Relaxed structures: P-3m1 PtTe2(0001) on P63/mmc Ta4AlC3(0001)

4 cells of PtTe2(0001) on 7 of Ta4AlC3(0001), with [2-1-10] along [5-4-10]; the film is strained by +2.1% and +2.1% in the plane and −3.0% along its normal. The learned potential PET-MAD placed the film on the substrate, for up to three pairs of terminations. DFT then relaxed up to 6 Å on each side of the interface, with the rest of the substrate held and the rest of the film rigid, and the same atoms of each slab alone.

The interface (7 Al, 21 C, 12 Pt, 28 Ta and 24 Te atoms), relaxed in r2SCAN+rVV10:
92
Lattice="-1.5592 8.102 0 -6.2369 -5.4013 0 0 0 38.4" pbc="T T F"
Al -6.237 -1.805 6.55
Al -3.118 -1.805 6.55
Al -4.677 0.896 6.55
Al -1.559 0.896 6.55
Al -6.237 3.597 6.55
Al -3.118 3.597 6.55
Al -1.559 6.297 6.55
Ta -4.681 -2.697 8.743
Ta -6.241 0.004 8.743
Ta -3.122 0.004 8.743
Ta -0.004 0.004 8.743
Ta -4.681 2.705 8.743
Ta -1.563 2.705 8.743
Ta -3.122 5.405 8.743
C -6.239 -3.6 9.936
C -4.68 -0.899 9.936
C -1.561 -0.899 9.936
C -6.239 1.801 9.936
C -3.12 1.801 9.936
C -4.68 4.502 9.936
C -1.561 4.502 9.936
Ta -6.238 -1.801 11.223
Ta -3.12 -1.801 11.223
Ta -4.679 0.899 11.223
Ta -1.56 0.899 11.223
Ta -6.238 3.6 11.223
Ta -3.12 3.6 11.223
Ta -1.56 6.3 11.223
C -4.684 -2.705 12.541
C -6.239 -0.001 12.544
C -3.119 -0.004 12.541
C -4.679 2.699 12.54
C -1.557 2.697 12.544
C -3.124 5.397 12.543
C -1.558 8.097 12.542
Ta -6.237 -3.61 13.886
Ta -4.678 -0.915 13.873
Ta -1.555 -0.89 13.879
Ta -6.239 1.803 13.886
Ta -3.139 1.798 13.878
Ta -4.693 4.499 13.883
Ta -1.57 4.497 13.877
C -6.236 -1.823 15.161
C -3.123 -1.81 15.168
C -4.687 0.903 15.17
C -1.552 0.897 15.169
C -6.239 3.598 15.196
C -3.135 3.605 15.154
C -1.545 6.314 15.16
Ta -6.236 -0.01 16.314
Ta -3.125 -0.007 16.306
Ta -1.568 2.687 16.315
Ta -3.122 5.394 16.314
Ta -4.683 -2.712 16.382
Ta -4.674 2.705 16.372
Ta -1.557 8.089 16.381
Te -6.434 -2.799 18.737
Te -3.832 4.229 18.722
Te -6.83 1.177 18.751
Te -3.123 -0.033 19.021
Pt -0.784 0.386 20.247
Pt -3.892 -2.283 20.257
Pt -4.664 1.72 20.308
Pt -1.551 4.442 20.335
Te -6.233 3.547 21.491
Te -5.471 -0.576 21.611
Te -2.366 2.2 21.594
Te -3.071 6.262 21.573
Te -6.244 -2.787 24.019
Te -3.125 -0.086 24.019
Te -7.023 1.264 24.019
Te -3.905 3.965 24.019
Pt -3.905 -2.337 25.339
Pt -0.786 0.364 25.339
Pt -4.684 1.714 25.339
Pt -1.566 4.415 25.339
Te -5.463 -0.537 26.658
Te -2.345 2.163 26.658
Te -6.243 3.514 26.658
Te -3.124 6.214 26.658
Te -6.249 -2.787 29.24
Te -3.13 -0.087 29.24
Te -7.028 1.264 29.24
Te -3.91 3.964 29.24
Pt -3.912 -2.341 30.56
Pt -0.793 0.359 30.56
Pt -4.691 1.71 30.56
Pt -1.573 4.41 30.56
Te -5.47 -0.54 31.896
Te -2.352 2.161 31.896
Te -6.25 3.511 31.896
Te -3.131 6.212 31.896

The strained slab of P-3m1 PtTe2(0001) alone (12 Pt and 24 Te atoms), relaxed in r2SCAN+rVV10:
36
Lattice="-1.5592 8.102 0 -6.2369 -5.4013 0 0 0 26.88" pbc="T T F"
Te -6.2 -2.707 6.936
Te -3.081 -0.007 6.937
Te -6.979 1.343 6.936
Te -3.861 4.044 6.936
Pt -3.862 -2.261 8.275
Pt -0.743 0.44 8.275
Pt -4.642 1.791 8.275
Pt -1.523 4.491 8.276
Te -5.418 -0.451 9.585
Te -2.3 2.249 9.585
Te -6.198 3.6 9.585
Te -3.079 6.301 9.585
Te -6.209 -2.736 12.129
Te -3.091 -0.035 12.129
Te -6.989 1.315 12.129
Te -3.87 4.016 12.129
Pt -3.87 -2.286 13.449
Pt -0.752 0.415 13.449
Pt -4.65 1.765 13.449
Pt -1.531 4.466 13.449
Te -5.429 -0.487 14.768
Te -2.31 2.214 14.768
Te -6.208 3.564 14.768
Te -3.09 6.265 14.768
Te -6.214 -2.736 17.35
Te -3.096 -0.036 17.35
Te -6.994 1.315 17.35
Te -3.875 4.015 17.35
Pt -3.877 -2.29 18.67
Pt -0.758 0.41 18.67
Pt -4.657 1.761 18.67
Pt -1.538 4.461 18.67
Te -5.435 -0.489 20.006
Te -2.317 2.212 20.006
Te -6.215 3.562 20.006
Te -3.097 6.263 20.006

The interface (7 Al, 21 C, 12 Pt, 28 Ta and 24 Te atoms), relaxed in r2SCAN+rVV10:
92
Lattice="-1.5592 8.102 0 -6.2369 -5.4013 0 0 0 38.4" pbc="T T F"
Ta -6.236 -5.398 6.572
Ta -4.676 -2.697 6.572
Ta -6.236 0.004 6.572
Ta -3.117 0.004 6.572
Ta -4.676 2.704 6.572
Ta -1.558 2.704 6.572
Ta -3.117 5.405 6.572
C -6.234 -1.797 7.774
C -3.116 -1.797 7.774
C -4.675 0.903 7.774
C -1.557 0.903 7.774
C -6.234 3.604 7.774
C -3.116 3.604 7.774
C -1.557 6.305 7.774
Ta -6.233 -3.599 9.056
Ta -4.673 -0.898 9.056
Ta -1.555 -0.898 9.056
Ta -6.233 1.803 9.056
Ta -3.114 1.803 9.056
Ta -4.673 4.503 9.056
Ta -1.555 4.503 9.056
C -4.676 -2.701 10.382
C -6.235 0 10.382
C -3.116 0 10.382
C -7.794 2.7 10.382
C -4.676 2.7 10.382
C -1.557 2.7 10.382
C -3.116 5.401 10.382
Ta -6.232 -1.799 11.706
Ta -3.112 -1.795 11.709
Ta -4.672 0.905 11.707
Ta -1.556 0.905 11.707
Ta -6.231 3.607 11.707
Ta -3.118 3.606 11.706
Ta -1.556 6.309 11.707
C -6.235 -3.603 12.983
C -4.677 -0.9 12.98
C -1.566 -0.896 12.986
C -6.238 1.803 12.98
C -3.117 1.804 12.985
C -4.678 4.506 12.984
C -1.56 4.504 12.977
Ta -4.676 -2.7 14.191
Ta -6.232 0.002 14.19
Ta -3.117 0.006 14.202
Ta -0.002 0 14.192
Ta -4.676 2.705 14.185
Ta -1.555 2.704 14.191
Ta -3.117 5.403 14.191
Al -6.219 -1.751 16.396
Al -3.109 -1.775 16.362
Al -4.761 0.918 16.383
Al -1.547 0.917 16.351
Al -6.283 3.593 16.358
Al -3.096 3.572 16.353
Al -1.521 6.24 16.394
Te -4.485 -1.685 18.696
Te -5.599 2.326 18.652
Te -2.318 4.732 18.663
Te -1.521 0.916 19.037
Pt -3.86 0.441 20.259
Pt -0.769 3.184 20.262
Pt -4.638 4.578 20.317
Pt -1.486 7.274 20.268
Te -6.21 0.033 21.446
Te -5.374 -3.847 21.615
Te -2.155 -1.379 21.619
Te -3.264 2.681 21.603
Te -4.638 -1.768 24.013
Te -1.52 0.933 24.013
Te -5.418 2.283 24.013
Te -2.299 4.984 24.013
Pt -3.858 0.483 25.333
Pt -0.74 3.183 25.333
Pt -4.638 4.534 25.333
Pt -1.519 7.234 25.333
Te -5.416 -4.018 26.652
Te -2.298 -1.318 26.652
Te -6.196 0.033 26.652
Te -3.077 2.733 26.652
Te -4.64 -1.772 29.234
Te -1.522 0.928 29.234
Te -5.42 2.279 29.234
Te -2.301 4.979 29.234
Pt -3.858 0.475 30.554
Pt -0.739 3.175 30.554
Pt -4.637 4.526 30.554
Pt -1.519 7.226 30.554
Te -5.417 -4.025 31.89
Te -2.299 -1.325 31.89
Te -6.197 0.026 31.89
Te -3.079 2.726 31.89
